Relaxed surfaces of PTe23Sn10In12Mg2 (Imm2)

Miller indices refer to the conventional cell with roughly a = 8.8 Å, b = 12.3 Å, c = 26.4 Å. A slab's termination, or an adsorbate's site, needn't be the most stable one. Unless it was free, the lattice is the bulk crystal's, which may come from another functional.

A (010) slab (24 In, 4 Mg, 2 P, 20 Sn and 46 Te atoms), relaxed in r2SCAN+rVV10 with the first 48 atoms held:
96
Lattice="8.79 0 0 0 26.3565 0 0 0 23.943" pbc="T T F"
Mg 4.395 13.177 9.939
In 0 8.82 10.235
In 0 17.526 10.243
Te 2.198 19.767 10.241
Te 6.592 19.767 10.241
In 4.395 0.004 10.257
Te 2.124 2.083 10.25
Te 6.666 2.083 10.25
In 4.395 4.348 10.283
Sn 0 4.364 10.261
Te 2.197 6.589 10.285
Te 6.593 6.589 10.285
Sn 4.395 8.813 10.265
Te 2.266 11.085 10.273
Te 6.524 11.085 10.273
In 0 13.182 10.269
Te 2.271 15.262 10.276
Te 6.519 15.262 10.276
Sn 4.395 17.542 10.265
Sn 0 21.991 10.261
In 4.395 21.998 10.291
Te 2.129 24.263 10.253
Te 6.661 24.263 10.253
Mg 0 -0.001 10.587
P 0 0.011 13.356
Te 4.395 0.012 13.356
Sn 2.013 2.026 13.356
Sn 6.777 2.026 13.356
Te 0 4.427 13.356
Te 4.395 4.37 13.356
In 2.22 6.574 13.356
In 6.57 6.574 13.356
Te 4.395 8.848 13.356
Te 0 8.876 13.356
In 2.232 11.022 13.356
In 6.558 11.022 13.356
Te 0 13.133 13.356
Te 4.395 13.145 13.356
In 2.216 15.317 13.356
In 6.574 15.317 13.356
Te 0 17.469 13.356
Te 4.395 17.501 13.356
Sn 2.237 19.812 13.356
Sn 6.553 19.812 13.356
Te 0 21.969 13.356
Te 4.395 22.022 13.356
Sn 1.995 24.4 13.356
Sn 6.795 24.4 13.356
Te 4.395 26.267 6.917
Te 0 22.092 7.027
Te 4.395 22.089 7.015
Te 0 26.27 6.988
Te 0 4.149 7.141
Te 4.395 17.661 7.136
Te 4.395 4.102 7.219
Te 0 8.715 7.245
Te 4.395 8.742 7.212
Te 0 13.21 7.204
Te 0 17.628 7.199
In 2.161 19.809 7.249
In 6.629 19.809 7.249
In 2.193 2.07 7.303
In 6.597 2.07 7.303
Sn 2.141 6.65 7.293
Sn 6.649 6.65 7.293
Sn 2.464 11.346 7.294
Sn 6.326 11.346 7.294
Sn 2.371 15.279 7.299
Sn 6.419 15.279 7.299
In 2.204 24.174 7.291
In 6.586 24.174 7.291
P 4.395 13.245 7.36
Mg 0 0.019 15.96
Mg 4.395 13.174 16.202
In 4.395 0.007 16.338
Sn 0 4.339 16.317
In 0 8.812 16.302
Sn 4.395 8.769 16.332
In 0 13.174 16.267
In 0 17.526 16.284
Sn 4.395 17.609 16.344
Sn 0 22.042 16.339
In 4.395 4.361 16.362
In 4.395 22.02 16.398
Te 2.091 2.096 16.479
Te 6.699 2.096 16.479
Te 2.19 6.681 16.492
Te 6.6 6.681 16.492
Te 2.184 11.137 16.513
Te 6.606 11.137 16.513
Te 2.19 15.193 16.503
Te 6.6 15.193 16.503
Te 2.175 19.655 16.535
Te 6.615 19.655 16.535
Te 2.073 24.304 16.477
Te 6.717 24.304 16.477

A (103) slab (24 In, 4 Mg, 2 P, 20 Sn and 46 Te atoms), relaxed in r2SCAN+rVV10 with the first 48 atoms held:
96
Lattice="12.3719 0 0 -6.186 18.6416 0 0 0 23.9762" pbc="T T F"
Sn 6.186 6.18 10.028
Te 3.083 6.182 10.22
Te 9.289 6.182 10.22
In 3.087 3.096 10.338
Te 6.186 3.09 10.332
In 9.285 3.096 10.338
In 0 6.202 10.289
Te 0 9.269 10.297
Sn 3.091 9.294 10.322
Te 6.186 9.309 10.337
Sn 9.281 9.294 10.322
Te -3.071 12.42 10.341
Te 3.071 12.42 10.341
Sn 6.186 12.416 10.282
Te 0 15.503 10.317
In 0 0.02 10.395
Te 0 3.131 10.373
In 0 12.414 10.368
Sn -3.095 15.547 10.362
Sn 3.095 15.547 10.362
Te 6.186 15.576 10.39
Te 3.08 0.02 10.473
Te 9.292 0.02 10.473
Sn 0 18.624 10.592
Sn 6.186 2.785 13.421
In 0 3.045 13.444
Te 3.083 2.976 13.424
Te 9.289 2.976 13.424
Te 0 6.14 13.384
In 3.121 6.18 13.423
Te 6.186 6.163 13.407
In 9.251 6.18 13.423
Te -3.071 9.311 13.448
In 0 9.338 13.442
Te 3.071 9.311 13.448
Sn 6.186 9.252 13.445
Sn 0 15.776 13.438
Mg -2.769 18.633 13.448
P 0 18.624 13.44
Mg 2.769 18.633 13.448
Te 0 0.014 13.471
In -3.073 12.45 13.48
Te 0 12.434 13.464
In 3.073 12.45 13.48
Te 6.186 12.49 13.52
In 6.186 15.579 13.476
Te -3.106 15.657 13.476
Te 3.106 15.657 13.476
Te 0 12.235 7.051
Te 6.186 0.035 7.249
Te 0 0.156 7.239
Te 3.074 3.289 7.17
Te 9.298 3.289 7.17
Te 0 6.243 7.187
Te 3.082 9.112 7.201
Te 9.29 9.112 7.201
Te 6.186 12.441 7.2
Te -3.069 15.532 7.212
Te 3.069 15.532 7.212
Sn 6.186 3.179 7.341
Sn 6.186 8.881 7.336
In -3.07 12.37 7.337
In 3.07 12.37 7.337
In 0 15.534 7.311
In 3.115 0.051 7.416
In 9.257 0.051 7.416
In 0 3.186 7.394
Mg 3.479 6.179 7.415
P 6.186 6.208 7.39
Mg 8.893 6.179 7.415
In 0 9.224 7.358
Sn 6.186 15.466 7.388
Sn 0 18.607 16.124
In 0 6.21 16.327
Sn 6.186 6.176 16.342
Sn 3.094 3.08 16.38
Sn 9.278 3.08 16.38
Sn 3.095 9.311 16.421
Sn 9.277 9.311 16.421
Sn 0 12.464 16.445
In -3.11 15.522 16.438
In 3.11 15.522 16.438
Te -3.108 18.593 16.44
Te 3.108 18.593 16.44
In 6.186 18.583 16.355
Te 0 3.005 16.528
Te 6.186 3.073 16.53
In 6.186 12.473 16.47
Te 3.046 6.181 16.568
Te 9.326 6.181 16.568
Te 0 9.228 16.559
Te 6.186 9.396 16.599
Te -3.123 12.479 16.658
Te 3.123 12.479 16.658
Te 0 15.527 16.658
Te 6.186 15.593 16.8

A (101) slab (24 In, 4 Mg, 2 P, 20 Sn and 46 Te atoms), relaxed in r2SCAN+rVV10 with the first 33 atoms held:
96
Lattice="12.3719 0 0 -6.186 13.8918 0 0 0 29.6767" pbc="T T F"
In 6.186 4.172 11.383
Sn 6.186 8.552 12.625
Te 6.186 1.327 12.726
Te 0 1.381 12.744
Sn 3.095 1.36 12.738
Sn 9.277 1.36 12.738
In 0 8.393 12.747
Te -3.08 8.463 12.712
Te 3.08 8.463 12.712
Sn 6.186 12.336 13.868
Te -3.083 12.423 14.038
Te 3.083 12.423 14.038
Te 6.186 5.575 14.143
In 0 12.472 14.091
In 3.113 5.596 14.15
In 9.259 5.596 14.15
Te 0 5.65 14.168
Sn 0 2.72 15.549
Te 3.115 2.775 15.526
In 6.186 2.796 15.509
Te 9.257 2.775 15.526
In -3.087 9.716 15.524
In 3.087 9.716 15.524
Te 6.186 9.709 15.522
Te 0 9.764 15.54
Te 0 13.802 16.887
Te 6.186 13.832 16.897
In -3.121 13.855 16.904
In 3.121 13.855 16.904
Te -3.08 7.025 17.021
In 0 6.99 16.951
Te 3.08 7.025 17.021
Sn 6.186 7.045 17.145
Te 3.16 5.572 7.054
Te 9.212 5.572 7.054
Te 0 12.501 7.11
Te 6.186 12.493 7.102
Sn 0 5.417 7.316
In -3.101 12.41 7.343
In 3.101 12.41 7.343
In 6.186 5.357 7.383
Te 0 2.726 8.463
Te 6.186 2.599 8.56
In 3.112 2.982 8.589
In 9.26 2.982 8.589
Te -3.048 9.719 8.65
Te 3.048 9.719 8.65
In 0 9.982 8.692
Sn 6.186 10.005 8.803
Sn 3.104 6.891 9.764
Sn 9.268 6.891 9.764
Te 0 6.956 9.849
In 0 13.766 9.847
Te 6.186 6.867 9.982
Sn 6.186 13.567 9.968
Te -3.063 13.748 10.054
Te 3.063 13.748 10.054
Sn 0 4.113 11.284
Mg -3.384 11.061 11.277
Mg 3.384 11.061 11.277
P 6.186 11.077 11.292
Te 3.123 4.155 11.384
Te 9.249 4.155 11.384
Te 0 11.144 11.378
Te 0 4.191 18.317
Sn 3.085 4.188 18.409
Te 6.186 4.186 18.44
Sn 9.286 4.188 18.409
Te -3.075 11.066 18.384
In 0 11.071 18.409
Te 3.075 11.066 18.384
Sn 6.186 10.903 18.486
Te 0 8.335 19.599
P 6.186 8.446 19.555
Te 3.133 1.356 19.655
Te 9.239 1.356 19.655
Mg -3.423 8.347 19.734
Mg 3.423 8.347 19.734
Sn 0 1.3 19.831
In 6.186 1.3 19.826
In 0 5.391 21.057
Te 3.04 5.704 21.094
Te 9.332 5.704 21.094
Te 0 12.428 21.057
Sn 6.186 5.397 21.157
Sn -3.087 12.18 21.153
Sn 3.087 12.18 21.153
Te 6.186 12.349 21.212
Sn 6.186 9.423 22.004
In 3.074 2.92 22.246
In 9.298 2.92 22.246
In 0 9.568 22.338
Te -3.112 9.516 22.366
Te 3.112 9.516 22.366
Te 6.186 2.749 22.502
Te 0 2.759 22.561

A (011) slab (12 In, 2 Mg, 1 P, 10 Sn and 23 Te atoms), relaxed in r2SCAN+rVV10 with the first 20 atoms held:
48
Lattice="8.79 0 0 4.395 14.5579 0 0 0 25.4768" pbc="T T F"
Te 2.197 7.269 10.847
Te 6.593 7.269 10.847
Te 4.395 0.011 10.862
P 8.79 0.01 10.862
Sn 6.39 12.787 11.698
Sn 11.19 12.787 11.698
In 4.395 5.242 11.801
Sn 8.79 5.265 11.815
Te 4.395 10.586 12.731
Te 8.79 10.634 12.709
Te 2.124 3.206 12.793
Te 6.666 3.206 12.793
Mg 8.79 1.176 13.374
Sn 6.632 8.633 13.648
Sn 10.948 8.633 13.648
In 4.395 1.321 13.671
Te 4.395 6.512 14.643
Te 8.79 6.542 14.63
Te 6.524 13.981 14.566
Te 11.056 13.981 14.566
Te 2.124 0.374 7.158
Te 6.666 0.374 7.158
In 2.315 5.867 7.97
In 6.475 5.867 7.97
In 8.79 13.5 8.187
Mg 4.395 13.492 8.477
Te 6.608 11.315 8.932
Te 10.972 11.315 8.932
Te 8.79 3.986 8.977
Te 4.395 3.898 9.126
Sn 2.024 1.792 9.733
Sn 6.766 1.792 9.733
Sn 4.395 9.435 10.011
In 8.79 9.433 10.032
In 2.199 4.439 15.425
In 6.591 4.439 15.425
In 8.79 11.967 15.617
Sn 4.395 12.167 15.845
Te 6.683 9.914 16.532
Te 10.897 9.914 16.532
Te 4.395 2.844 16.718
Te 8.79 2.865 16.715
In 2.212 0.695 17.237
In 6.578 0.695 17.237
Sn 8.79 8.016 17.242
In 4.395 7.945 17.433
Te 8.79 13.498 18.137
Te 4.395 13.659 18.349

A (010) slab (24 In, 4 Mg, 2 P, 20 Sn and 46 Te atoms), relaxed in RPBE with the first 48 atoms held:
96
Lattice="9.0313 0 0 0 27.111 0 0 0 24.2428" pbc="T T F"
In 2.231 2.204 10.725
In 6.8 2.204 10.725
Te 4.516 4.374 10.725
Te 0 4.462 10.725
Sn 2.203 6.846 10.725
Sn 6.829 6.846 10.725
Te 0 9.048 10.725
Te 4.516 9.043 10.725
Sn 2.516 11.595 10.725
Sn 6.516 11.595 10.725
Te 0 13.549 10.725
P 4.516 13.568 10.725
Sn 2.432 15.652 10.725
Sn 6.6 15.652 10.725
Te 0 18.016 10.725
Te 4.516 18.066 10.725
In 2.24 20.312 10.725
In 6.791 20.312 10.725
Te 0 22.685 10.725
Te 4.516 22.756 10.725
In 2.201 24.912 10.725
In 6.83 24.912 10.725
Te 0 27.075 10.725
Te 4.516 27.058 10.725
Mg 4.516 13.553 13.518
In 4.516 0.001 13.899
Te 2.143 2.117 13.897
Te 6.888 2.117 13.897
Sn 0 4.482 13.895
In 4.516 4.471 13.919
Te 2.259 6.77 13.906
Te 6.772 6.77 13.906
In 0 9.057 13.864
Sn 4.516 9.074 13.895
Te 2.365 11.413 13.894
Te 6.666 11.413 13.894
In 0 13.557 13.899
Te 2.373 15.672 13.901
Te 6.659 15.672 13.901
In 0 18.026 13.879
Sn 4.516 18.037 13.903
Te 2.257 20.325 13.891
Te 6.775 20.325 13.891
Sn 0 22.629 13.903
In 4.516 22.613 13.934
Te 2.15 24.968 13.904
Te 6.881 24.968 13.904
Mg 0 27.108 14.28
Te 2.267 6.617 7.448
Te 6.764 6.617 7.448
Te 2.272 2.036 7.519
Te 6.759 2.036 7.519
Te 2.266 20.508 7.495
Te 6.766 20.508 7.495
Te 2.28 25.064 7.503
Te 6.751 25.064 7.503
In 0 9.104 7.588
Te 2.463 11.448 7.55
Te 6.569 11.448 7.55
In 0 13.553 7.596
Te 2.441 15.715 7.558
Te 6.59 15.715 7.558
In 0 18.055 7.606
In 4.516 4.5 7.741
Sn 0 4.598 7.675
Sn 4.516 9.179 7.69
Sn 4.516 17.961 7.706
Sn 0 22.553 7.688
In 4.516 22.628 7.728
Mg 0 0.006 7.848
In 4.516 0.003 7.765
Mg 4.516 13.59 8.096
P 0 0.051 16.886
Sn 2.127 2.207 16.916
Sn 6.904 2.207 16.916
In 2.268 11.357 16.916
In 6.763 11.357 16.916
In 2.285 15.691 16.909
In 6.746 15.691 16.909
Sn 2.305 20.412 16.92
Sn 6.727 20.412 16.92
Sn 1.94 25.285 16.93
Sn 7.092 25.285 16.93
Te 4.516 4.436 16.974
In 2.275 6.836 17.048
In 6.757 6.836 17.048
Te 0 17.725 17.014
Te 4.516 22.439 17.004
Te 0 22.524 17.034
Te 4.516 27.095 17.038
Te 0 4.497 17.086
Te 4.516 17.812 17.098
Te 0 9.317 17.226
Te 4.516 9.275 17.186
Te 0 13.511 17.328
Te 4.516 13.509 17.38

A (010) slab (24 In, 4 Mg, 2 P, 20 Sn and 46 Te atoms), relaxed in RPBE with the first 49 atoms held:
96
Lattice="9.0313 0 0 0 27.111 0 0 0 24.2428" pbc="T T F"
Te 2.267 6.617 6.198
Te 6.764 6.617 6.198
Te 2.266 20.508 6.245
Te 6.766 20.508 6.245
Te 2.272 2.036 6.269
Te 6.759 2.036 6.269
In 0 9.104 6.338
Te 2.463 11.448 6.3
Te 6.569 11.448 6.3
In 0 13.553 6.346
Te 2.441 15.715 6.308
Te 6.59 15.715 6.308
Te 2.28 25.064 6.253
Te 6.751 25.064 6.253
Sn 0 4.598 6.425
Sn 4.516 9.179 6.44
In 0 18.055 6.356
Sn 0 22.553 6.438
In 4.516 0.003 6.515
In 4.516 4.5 6.491
Sn 4.516 17.961 6.456
In 4.516 22.628 6.478
Mg 0 0.006 6.598
Mg 4.516 13.59 6.846
In 2.231 2.204 9.475
In 6.8 2.204 9.475
Te 4.516 4.374 9.475
Te 0 4.462 9.475
Sn 2.203 6.846 9.475
Sn 6.829 6.846 9.475
Te 0 9.048 9.475
Te 4.516 9.043 9.475
Sn 2.516 11.595 9.475
Sn 6.516 11.595 9.475
Te 0 13.549 9.475
P 4.516 13.568 9.475
Sn 2.432 15.652 9.475
Sn 6.6 15.652 9.475
Te 0 18.016 9.475
Te 4.516 18.066 9.475
In 2.24 20.312 9.475
In 6.791 20.312 9.475
Te 0 22.685 9.475
Te 4.516 22.756 9.475
In 2.201 24.912 9.475
In 6.83 24.912 9.475
Te 0 27.075 9.475
Te 4.516 27.058 9.475
Mg 4.516 13.553 12.268
Te 2.265 6.832 12.738
Te 6.766 6.832 12.738
Te 2.135 2.168 12.841
Te 6.896 2.168 12.841
In 0 9.085 12.829
Te 2.367 11.457 12.786
Te 6.664 11.457 12.786
Te 2.334 15.577 12.769
Te 6.697 15.577 12.769
In 4.516 4.581 12.915
In 0 13.495 12.929
In 0 18.007 12.867
Te 2.274 20.213 12.899
Te 6.758 20.213 12.899
Te 2.107 24.947 12.864
Te 6.925 24.947 12.864
In 4.516 0.001 12.998
In 4.516 22.6 12.985
Sn 0 4.517 13.074
Sn 4.516 9.035 13.065
Sn 4.516 17.983 13.119
Sn 0 22.63 13.093
Mg 0 0.039 13.275
Sn 2.141 2.165 15.837
Sn 6.89 2.165 15.837
In 2.293 11.336 15.812
In 6.738 11.336 15.812
In 2.296 15.609 15.785
In 6.735 15.609 15.785
P 0 0.078 15.879
In 2.252 6.81 15.876
In 6.779 6.81 15.876
Sn 2.303 20.375 15.907
Sn 6.728 20.375 15.907
Sn 1.948 25.294 15.869
Sn 7.083 25.294 15.869
Te 4.516 4.521 15.979
Te 0 17.608 15.996
Te 0 4.541 16.125
Te 4.516 9.183 16.147
Te 0 9.263 16.12
Te 4.516 17.741 16.14
Te 4.516 22.391 16.092
Te 0 22.511 16.115
Te 4.516 0.003 16.167
Te 0 13.442 16.175
Te 4.516 13.456 16.428

A (010) slab with H added as an adsorbate (1 H, 24 In, 4 Mg, 2 P, 20 Sn and 46 Te atoms), relaxed in RPBE with the first 49 atoms held:
97
Lattice="9.0313 0 0 0 27.111 0 0 0 24.2428" pbc="T T F"
Te 2.267 6.617 6.198
Te 6.764 6.617 6.198
Te 2.266 20.508 6.245
Te 6.766 20.508 6.245
Te 2.272 2.036 6.269
Te 6.759 2.036 6.269
In 0 9.104 6.338
Te 2.463 11.448 6.3
Te 6.569 11.448 6.3
In 0 13.553 6.346
Te 2.441 15.715 6.308
Te 6.59 15.715 6.308
Te 2.28 25.064 6.253
Te 6.751 25.064 6.253
Sn 0 4.598 6.425
Sn 4.516 9.179 6.44
In 0 18.055 6.356
Sn 0 22.553 6.438
In 4.516 0.003 6.515
In 4.516 4.5 6.491
Sn 4.516 17.961 6.456
In 4.516 22.628 6.478
Mg 0 0.006 6.598
Mg 4.516 13.59 6.846
In 2.231 2.204 9.475
In 6.8 2.204 9.475
Te 4.516 4.374 9.475
Te 0 4.462 9.475
Sn 2.203 6.846 9.475
Sn 6.829 6.846 9.475
Te 0 9.048 9.475
Te 4.516 9.043 9.475
Sn 2.516 11.595 9.475
Sn 6.516 11.595 9.475
Te 0 13.549 9.475
P 4.516 13.568 9.475
Sn 2.432 15.652 9.475
Sn 6.6 15.652 9.475
Te 0 18.016 9.475
Te 4.516 18.066 9.475
In 2.24 20.312 9.475
In 6.791 20.312 9.475
Te 0 22.685 9.475
Te 4.516 22.756 9.475
In 2.201 24.912 9.475
In 6.83 24.912 9.475
Te 0 27.075 9.475
Te 4.516 27.058 9.475
Mg 4.516 13.553 12.268
In 4.516 4.641 12.782
Te 2.245 6.84 12.793
Te 6.787 6.84 12.793
In 0 9.115 12.779
Te 2.364 11.483 12.802
Te 6.667 11.483 12.802
Te 2.324 15.576 12.776
Te 6.707 15.576 12.776
In 0 17.976 12.82
Te 2.179 2.14 12.852
Te 6.853 2.14 12.852
Te 2.266 20.193 12.881
Te 6.765 20.193 12.881
Te 2.099 24.929 12.926
Te 6.933 24.929 12.926
In 0 13.497 12.963
In 4.516 22.575 12.964
Sn 0 4.533 13.103
Sn 4.516 9.018 13.105
Sn 4.516 17.966 13.09
Sn 0 22.566 13.113
In 4.516 27.071 13.077
Mg 0 0.129 13.173
P 0 26.645 15.722
Sn 2.392 2.358 15.838
Sn 6.639 2.358 15.838
In 2.336 11.394 15.813
In 6.696 11.394 15.813
In 2.292 15.626 15.785
In 6.739 15.626 15.785
Te 4.516 4.457 15.945
Sn 2.29 20.266 15.888
Sn 6.741 20.266 15.888
Sn 2.132 24.987 15.918
Sn 6.899 24.987 15.918
In 2.097 6.946 15.984
In 6.935 6.946 15.984
Te 0 17.624 15.998
Te 0 4.458 16.126
Te 4.516 17.732 16.122
Te 4.516 22.273 16.11
Te 0 22.376 16.124
Te 4.516 9.245 16.156
Te 0 9.427 16.172
Te 0 13.491 16.186
Te 4.516 27.041 16.211
Te 4.516 13.516 16.464
H 0 0.275 16.944

A (010) slab with H added as an adsorbate (1 H, 24 In, 4 Mg, 2 P, 20 Sn and 46 Te atoms), relaxed in RPBE with the first 49 atoms held:
97
Lattice="9.0313 0 0 0 27.111 0 0 0 24.2428" pbc="T T F"
Te 2.267 6.617 6.198
Te 6.764 6.617 6.198
Te 2.266 20.508 6.245
Te 6.766 20.508 6.245
Te 2.272 2.036 6.269
Te 6.759 2.036 6.269
In 0 9.104 6.338
Te 2.463 11.448 6.3
Te 6.569 11.448 6.3
In 0 13.553 6.346
Te 2.441 15.715 6.308
Te 6.59 15.715 6.308
Te 2.28 25.064 6.253
Te 6.751 25.064 6.253
Sn 0 4.598 6.425
Sn 4.516 9.179 6.44
In 0 18.055 6.356
Sn 0 22.553 6.438
In 4.516 0.003 6.515
In 4.516 4.5 6.491
Sn 4.516 17.961 6.456
In 4.516 22.628 6.478
Mg 0 0.006 6.598
Mg 4.516 13.59 6.846
In 2.231 2.204 9.475
In 6.8 2.204 9.475
Te 4.516 4.374 9.475
Te 0 4.462 9.475
Sn 2.203 6.846 9.475
Sn 6.829 6.846 9.475
Te 0 9.048 9.475
Te 4.516 9.043 9.475
Sn 2.516 11.595 9.475
Sn 6.516 11.595 9.475
Te 0 13.549 9.475
P 4.516 13.568 9.475
Sn 2.432 15.652 9.475
Sn 6.6 15.652 9.475
Te 0 18.016 9.475
Te 4.516 18.066 9.475
In 2.24 20.312 9.475
In 6.791 20.312 9.475
Te 0 22.685 9.475
Te 4.516 22.756 9.475
In 2.201 24.912 9.475
In 6.83 24.912 9.475
Te 0 27.075 9.475
Te 4.516 27.058 9.475
Mg 4.516 13.553 12.268
In 0 17.994 12.559
Te 2.158 2.163 12.82
Te 6.874 2.163 12.82
Te 2.265 6.832 12.756
Te 6.766 6.832 12.756
In 0 9.065 12.825
Te 2.335 11.455 12.806
Te 6.696 11.455 12.806
Te 2.132 24.953 12.825
Te 6.899 24.953 12.825
In 4.516 4.568 12.896
Te 2.353 15.556 12.865
Te 6.678 15.556 12.865
In 4.516 22.608 12.909
In 4.516 0.005 13.012
Sn 0 4.52 13.049
Te 2.291 20.264 12.981
Te 6.741 20.264 12.981
Sn 4.516 9.02 13.07
In 0 13.524 13.053
Sn 0 22.619 13.106
Mg 0 0.044 13.194
Sn 4.516 18.002 13.23
P 0 0.083 15.795
Sn 2.153 2.186 15.822
Sn 6.878 2.186 15.822
In 2.282 11.295 15.807
In 6.75 11.295 15.807
Sn 1.944 25.31 15.834
Sn 7.087 25.31 15.834
In 2.268 6.762 15.913
In 6.763 6.762 15.913
In 2.417 15.51 15.895
In 6.614 15.51 15.895
Te 4.516 4.461 15.984
Sn 2.337 20.488 15.972
Sn 6.695 20.488 15.972
Te 4.516 22.527 16.039
Te 0 4.494 16.093
Te 4.516 9.183 16.137
Te 0 9.272 16.113
Te 0 22.581 16.132
Te 4.516 27.096 16.146
Te 0 13.402 16.23
Te 0 17.563 16.211
Te 4.516 17.774 16.23
Te 4.516 13.316 16.561
H 0 17.508 17.895

A (010) slab (24 In, 4 Mg, 2 P, 20 Sn and 46 Te atoms), relaxed in RPBE with the first 49 atoms held:
96
Lattice="9.0313 0 0 0 27.111 0 0 0 24.2428" pbc="T T F"
Te 2.267 6.617 6.198
Te 6.764 6.617 6.198
Te 2.266 20.508 6.245
Te 6.766 20.508 6.245
Te 2.272 2.036 6.269
Te 6.759 2.036 6.269
In 0 9.104 6.338
Te 2.463 11.448 6.3
Te 6.569 11.448 6.3
In 0 13.553 6.346
Te 2.441 15.715 6.308
Te 6.59 15.715 6.308
Te 2.28 25.064 6.253
Te 6.751 25.064 6.253
Sn 0 4.598 6.425
Sn 4.516 9.179 6.44
In 0 18.055 6.356
Sn 0 22.553 6.438
In 4.516 0.003 6.515
In 4.516 4.5 6.491
Sn 4.516 17.961 6.456
In 4.516 22.628 6.478
Mg 0 0.006 6.598
Mg 4.516 13.59 6.846
In 2.231 2.204 9.475
In 6.8 2.204 9.475
Te 4.516 4.374 9.475
Te 0 4.462 9.475
Sn 2.203 6.846 9.475
Sn 6.829 6.846 9.475
Te 0 9.048 9.475
Te 4.516 9.043 9.475
Sn 2.516 11.595 9.475
Sn 6.516 11.595 9.475
Te 0 13.549 9.475
P 4.516 13.568 9.475
Sn 2.432 15.652 9.475
Sn 6.6 15.652 9.475
Te 0 18.016 9.475
Te 4.516 18.066 9.475
In 2.24 20.312 9.475
In 6.791 20.312 9.475
Te 0 22.685 9.475
Te 4.516 22.756 9.475
In 2.201 24.912 9.475
In 6.83 24.912 9.475
Te 0 27.075 9.475
Te 4.516 27.058 9.475
Mg 4.516 13.553 12.268
Te 2.166 2.117 12.83
Te 6.865 2.117 12.83
Te 2.264 6.81 12.778
Te 6.767 6.81 12.778
Te 2.351 11.47 12.79
Te 6.68 11.47 12.79
Te 2.318 15.58 12.779
Te 6.714 15.58 12.779
In 0 18.012 12.839
Te 2.142 24.906 12.804
Te 6.889 24.906 12.804
In 4.516 4.575 12.902
In 0 9.06 12.85
Te 2.284 20.218 12.878
Te 6.747 20.218 12.878
In 4.516 22.598 12.938
In 0 13.495 13.007
Sn 0 22.574 13.043
In 4.516 27.081 13.036
Sn 0 4.498 13.084
Sn 4.516 9.007 13.095
Sn 4.516 17.962 13.106
Mg 0 0.01 13.188
P 0 0.014 15.784
Sn 2.181 2.179 15.836
Sn 6.85 2.179 15.836
In 2.311 11.372 15.803
In 6.721 11.372 15.803
In 2.302 15.648 15.797
In 6.729 15.648 15.797
Sn 1.941 25.253 15.825
Sn 7.091 25.253 15.825
Sn 2.301 20.381 15.887
Sn 6.731 20.381 15.887
Te 4.516 4.412 15.969
In 2.245 6.796 15.969
In 6.786 6.796 15.969
Te 0 17.637 15.975
Te 4.516 22.401 16.032
Te 0 4.456 16.111
Te 0 9.372 16.107
Te 4.516 17.783 16.12
Te 0 22.496 16.063
Te 4.516 27.038 16.145
Te 4.516 9.25 16.152
Te 0 13.488 16.192
Te 4.516 13.502 16.418

A (010) slab with OH added as an adsorbate (1 H, 24 In, 4 Mg, 1 O, 2 P, 20 Sn and 46 Te atoms), relaxed in RPBE with the first 49 atoms held:
98
Lattice="9.0313 0 0 0 27.111 0 0 0 24.2428" pbc="T T F"
Te 2.267 6.617 6.198
Te 6.764 6.617 6.198
Te 2.266 20.508 6.245
Te 6.766 20.508 6.245
Te 2.272 2.036 6.269
Te 6.759 2.036 6.269
In 0 9.104 6.338
Te 2.463 11.448 6.3
Te 6.569 11.448 6.3
In 0 13.553 6.346
Te 2.441 15.715 6.308
Te 6.59 15.715 6.308
Te 2.28 25.064 6.253
Te 6.751 25.064 6.253
Sn 0 4.598 6.425
Sn 4.516 9.179 6.44
In 0 18.055 6.356
Sn 0 22.553 6.438
In 4.516 0.003 6.515
In 4.516 4.5 6.491
Sn 4.516 17.961 6.456
In 4.516 22.628 6.478
Mg 0 0.006 6.598
Mg 4.516 13.59 6.846
In 2.231 2.204 9.475
In 6.8 2.204 9.475
Te 4.516 4.374 9.475
Te 0 4.462 9.475
Sn 2.203 6.846 9.475
Sn 6.829 6.846 9.475
Te 0 9.048 9.475
Te 4.516 9.043 9.475
Sn 2.516 11.595 9.475
Sn 6.516 11.595 9.475
Te 0 13.549 9.475
P 4.516 13.568 9.475
Sn 2.432 15.652 9.475
Sn 6.6 15.652 9.475
Te 0 18.016 9.475
Te 4.516 18.066 9.475
In 2.24 20.312 9.475
In 6.791 20.312 9.475
Te 0 22.685 9.475
Te 4.516 22.756 9.475
In 2.201 24.912 9.475
In 6.83 24.912 9.475
Te 0 27.075 9.475
Te 4.516 27.058 9.475
Mg 4.516 13.553 12.268
Te 2.175 2.139 12.85
In 4.52 4.658 12.752
Te 2.245 6.841 12.798
Te 6.792 6.846 12.794
In 0.003 9.128 12.76
Te 2.374 11.487 12.806
Te 6.66 11.486 12.805
Te 2.333 15.584 12.774
Te 6.71 15.581 12.772
In 9.026 17.974 12.804
Te 6.837 2.15 12.852
In 0.001 13.492 12.948
Te 2.267 20.189 12.869
Te 6.766 20.197 12.87
Te 2.114 24.897 12.919
In 4.505 22.569 12.976
Te 6.968 24.943 12.977
Sn 0.001 4.537 13.105
Sn 4.518 9.023 13.112
Sn 4.514 17.953 13.076
Sn 9.03 22.546 13.109
In 4.508 27.06 13.092
Mg 0.003 0.15 13.199
P 8.974 26.542 15.74
Sn 2.416 2.398 15.845
Sn 6.57 2.37 15.812
In 2.342 11.398 15.819
In 6.699 11.395 15.82
In 2.292 15.616 15.786
In 6.747 15.622 15.78
Te 4.53 4.489 15.94
Sn 2.275 20.223 15.875
Sn 6.729 20.231 15.875
Sn 2.09 24.913 15.894
Sn 6.826 24.923 15.947
In 2.072 6.971 15.984
In 6.961 6.981 15.975
Te 0.004 17.632 15.987
Te 9.027 4.471 16.129
Te 4.523 17.722 16.119
Te 4.498 22.234 16.119
Te 0.002 22.338 16.123
Te 4.521 9.242 16.165
Te 0.006 9.434 16.201
Te 0.006 13.499 16.195
Te 4.483 27.041 16.215
Te 4.529 13.517 16.467
O 0.196 0.263 17.215
H 8.498 0.894 17.364
